Relaxed structures from a DFT study of the gas-phase reaction Ru(tmm)(CO)2 + Si(CH3)(OSiH3)3 → Ru(Si(OSiH3)3)(CH3)(tmm)(CO)2; second reactant: a molecular model of a methyl, surface modeled: a low-k organosilicate, tmm: trimethylenemethane

They can include metastable forms and fragments. Learned potentials proposed many of the starting structures.

A free molecule (7 C, 18 H, 5 O, 1 Ru and 4 Si atoms, singlet), relaxed in ωB97X-D3(BJ):
35
pbc="F F F"
Ru -0.063 -0.192 -1.366
C -1.915 -0.313 -2.567
H -1.735 -0.143 -3.631
H -2.783 0.196 -2.137
C -1.494 -1.545 -1.977
C -1.625 -1.574 -0.533
H -2.525 -1.126 -0.106
H -1.273 -2.472 -0.021
C -0.27 -2.107 -2.453
H 0.132 -2.982 -1.937
H -0.017 -2.012 -3.512
C 1.002 0.643 -3.068
H 1.751 1.397 -2.783
H 1.522 -0.161 -3.609
H 0.286 1.118 -3.753
C -0.35 1.66 -1.034
O -0.531 2.783 -0.94
C 1.717 -0.616 -0.839
O 2.804 -0.888 -0.621
Si -1.968 1.587 2.696
H -1.306 1.255 3.983
H -1.462 2.895 2.207
H -3.434 1.673 2.903
O -1.702 0.411 1.574
Si -0.282 -0.174 0.995
O 0.818 0.889 1.63
Si 2.033 1.969 1.48
H 2.385 2.152 0.047
H 1.601 3.27 2.046
H 3.222 1.471 2.214
O 0.106 -1.571 1.765
Si 1.113 -1.806 3.048
H 1.027 -3.24 3.417
H 2.513 -1.477 2.676
H 0.703 -0.972 4.206

The reactants' complex (7 C, 18 H, 5 O, 1 Ru and 4 Si atoms, singlet), relaxed in ωB97X-D3(BJ):
35
pbc="F F F"
Ru 0.165 1.108 -1.516
C 1.417 2.865 -1.159
H 2.394 2.836 -1.651
H 1.426 3.273 -0.142
C 0.247 3.109 -1.97
C 0.278 2.465 -3.252
H -0.624 2.486 -3.871
H 1.225 2.433 -3.798
C -0.987 2.968 -1.252
H -1.927 3.012 -1.808
H -1.03 3.32 -0.217
C 1.504 -0.1 -2.15
O 2.318 -0.781 -2.574
C -1.311 -0.001 -2.096
O -2.192 -0.642 -2.426
C 0.428 -3.197 -0.425
H 1.481 -3.515 -0.412
H 0.242 -2.647 -1.359
H -0.206 -4.097 -0.429
Si 0.04 -2.153 1.042
O 1.057 -0.887 1.206
Si 1.268 0.634 0.602
H 0.976 1.615 1.679
H -0.372 0.695 -0.023
H 2.722 0.721 0.318
O 0.176 -3.039 2.407
Si 0.349 -2.601 3.981
H -0.477 -1.395 4.263
H -0.115 -3.724 4.831
H 1.769 -2.298 4.289
O -1.493 -1.599 0.905
Si -2.463 -0.474 1.597
H -1.647 0.606 2.214
H -3.303 -1.106 2.645
H -3.334 0.11 0.548
